Relaxed crystal structures

LiNiPO4 (Cmcm), relaxed in r2SCAN+U+rVV10:
{"group": "Cmcm", "cell": {"a": 5.356, "b": 8.119, "c": 6.088}, "sites": [["Li", "4c", 0, 0.3293, 0.25], ["Ni", "4a", 0, 0, 0], ["P", "4c", 0, 0.6487, 0.25], ["O", "8f", 0, 0.2465, 0.5435], ["O", "8g", 0.2313, 0.5301, 0.25]]}

NiMoO4 (Cmcm), relaxed in r2SCAN+U+rVV10:
{"group": "Cmcm", "cell": {"a": 5.688, "b": 8.502, "c": 6.162}, "sites": [["Ni", "4a", 0, 0, 0], ["Mo", "4c", 0, 0.3564, 0.25], ["O", "8f", 0, 0.2374, 0.0213], ["O", "8g", 0.2416, 0.9809, 0.25]]}

NiVTcO7 (P-3), relaxed in r2SCAN+U+rVV10:
{"group": "P-3", "cell": {"a": 4.913, "c": 11.564}, "sites": [["Ni", "2c", 0, 0, 0.1853], ["V", "2d", "1/3", "2/3", -0.0285], ["Tc", "2d", "1/3", "2/3", 0.3462], ["O", "2d", "1/3", "2/3", 0.4915], ["O", "6g", 0.3558, 0.0039, 0.0888], ["O", "6g", 0.3105, 0.3262, 0.2947]]}

NiVTcO7 (R-3), relaxed in r2SCAN+U+rVV10:
{"group": "R-3", "cell": {"a": 4.908, "c": 35.02}, "sites": [["Ni", "6c", 0, 0, 0.0614], ["V", "6c", 0, 0, 0.3428], ["Tc", "6c", 0, 0, 0.2192], ["O", "6c", 0, 0, 0.1713], ["O", "18f", -0.3555, -0.0035, 0.0294], ["O", "18f", -0.3149, -0.3274, 0.0972]]}

Ni2GeTc2TeO14 (P-31c), relaxed in r2SCAN+U+rVV10:
{"group": "P-31c", "cell": {"a": 4.998, "c": 23.062}, "sites": [["Ni", "4e", 0, 0, 0.344], ["Ge", "2c", "1/3", "2/3", 0.25], ["Te", "2d", "2/3", "1/3", 0.25], ["Tc", "4f", "1/3", "2/3", 0.4243], ["O", "4f", "1/3", "2/3", 0.4972], ["O", "12i", 0.3561, -0.0047, 0.295], ["O", "12i", 0.3016, 0.3278, 0.3985]]}

NiVTcO7 (P213), relaxed in r2SCAN+U+rVV10:
{"group": "P2_13", "cell": {"a": 8.511}, "sites": [["Ni", "4a", -0.0088, -0.0088, -0.0088], ["Tc", "4a", 0.3843, 0.3843, 0.3843], ["V", "4a", 0.6344, 0.6344, 0.6344], ["O", "4a", 0.5038, 0.5038, 0.5038], ["O", "12b", 0.4681, 0.2066, 0.3514], ["O", "12b", 0.5994, 0.8203, 0.5846]]}
